Relaxed point defects in Rb2ZnI4 (P21/m)

Each is one defect in a periodic cell, named by the atoms that it adds and removes. Nearby atoms may have rearranged, and its site needn't be the most stable one. Unless it was free, the lattice is the bulk crystal's, which may come from another functional.

Ba in place of one Rb atom (BaI32Rb15Zn8, charge +1), relaxed in r2SCAN+rVV10:
56
Lattice="-4.0972 8.0581 -9.6716 -4.0972 -8.0581 -9.6716 -15.1362 0 0.02" pbc="T T T"
I -16.588 -0.044 -16.667
I -8.867 -0.031 -16.712
I -20.257 2.024 -15.917
I -12.556 2.022 -15.852
Rb -11.865 -2.056 -15.356
Rb -19.437 -2.094 -15.313
Rb -15.523 2.015 -13.673
Rb -7.999 2.008 -13.623
I -14.824 -2.026 -13.158
I -7.271 -2.008 -13.178
I -10.912 0.054 -12.407
I -10.895 3.981 -12.394
I -18.473 -4.132 -12.291
I -10.932 -4.086 -12.349
I -18.428 0.027 -12.331
I -18.418 4 -12.329
Zn -9.461 -2.016 -11.774
Zn -9.459 6.062 -11.765
Zn -16.979 -2.048 -11.734
Zn -16.979 6.08 -11.733
I -14.468 -6.045 -10.2
I -6.55 -6.038 -10.194
I -6.661 2.014 -10.177
Rb -5.506 -1.907 -10.056
I -14.284 2.006 -10.147
Rb -5.504 5.925 -10.054
Rb -13.016 -1.948 -10.032
Rb -13.015 5.991 -10.031
Ba -17.921 -6.048 -9.294
Rb -10.25 -6.043 -9.3
Rb -17.885 2.006 -9.27
Rb -10.304 2.01 -9.314
I -9.085 -2.023 -9.164
I -9.08 6.088 -9.158
I -16.641 -2.261 -9.125
I -16.645 6.325 -9.125
Zn -13.927 -6.04 -7.607
Zn -6.304 -6.042 -7.568
Zn -6.298 2.013 -7.564
Zn -13.88 2.014 -7.543
I -12.484 -3.979 -7.002
I -4.761 -4 -7.039
I -4.829 -0.055 -6.957
I -12.417 -0.054 -6.938
I -12.416 4.085 -6.948
I -4.832 4.081 -6.949
I -8.489 2.003 -6.186
I -16.073 2.016 -6.144
Rb -7.763 -1.977 -5.683
Rb -15.339 -1.94 -5.642
Rb -11.42 2.018 -4.042
Rb -3.924 2.007 -3.983
I -10.727 -1.974 -3.482
I -3.175 -1.991 -3.503
I -6.846 0.064 -2.676
I -14.388 0.097 -2.624

Ba in place of one Rb atom (BaI32Rb15Zn8, atomic moments summing to 0.5 μB), loosely relaxed in r2SCAN+rVV10:
56
Lattice="-4.0972 8.0581 -9.6716 -4.0972 -8.0581 -9.6716 -15.1362 0 0.02" pbc="T T T"
I -8.847 -0.065 -16.695
I -16.586 -0.037 -16.701
I -20.248 2.021 -15.917
I -12.593 2.03 -15.745
Rb -19.426 -2.077 -15.286
Rb -11.807 -2.012 -15.347
Rb -15.574 2.008 -13.675
Rb -8.004 2.007 -13.659
I -14.802 -2.051 -13.23
I -7.281 -2.001 -13.169
I -10.916 0.048 -12.368
I -10.893 3.993 -12.352
I -18.514 -4.118 -12.321
I -10.932 -4.09 -12.322
I -18.452 0.039 -12.333
I -18.442 3.99 -12.33
Zn -16.959 -2.05 -11.73
Zn -9.456 -2.02 -11.745
Zn -16.958 6.08 -11.727
Zn -9.451 6.078 -11.738
I -6.526 -6.038 -10.277
I -14.477 -6.038 -10.235
I -14.286 1.998 -10.174
I -6.657 2.016 -10.187
Rb -13.083 -1.966 -10.061
Rb -5.489 -1.941 -10.063
Rb -13.08 6.001 -10.062
Rb -5.486 5.958 -10.062
Ba -17.969 -6.045 -9.309
Rb -10.166 -6.044 -9.253
Rb -17.883 2.007 -9.263
Rb -10.27 2.003 -9.29
I -16.666 -2.3 -9.068
I -9.076 -2.012 -9.134
I -9.066 6.093 -9.127
I -16.663 6.354 -9.066
Zn -13.944 -6.043 -7.636
Zn -6.338 -6.041 -7.571
Zn -13.88 2.012 -7.564
Zn -6.293 2.012 -7.561
I -12.483 -3.994 -7.028
I -4.743 -3.965 -7.019
I -12.41 -0.054 -6.969
I -4.816 -0.065 -6.97
I -12.405 4.081 -6.979
I -4.818 4.089 -6.963
I -16.061 2.021 -6.151
I -8.49 2.005 -6.162
Rb -7.708 -2.023 -5.673
Rb -15.331 -1.96 -5.613
Rb -11.465 2.015 -4.044
Rb -3.907 2.006 -3.993
I -10.707 -1.946 -3.559
I -3.181 -1.998 -3.495
I -14.419 0.086 -2.653
I -6.85 0.072 -2.655
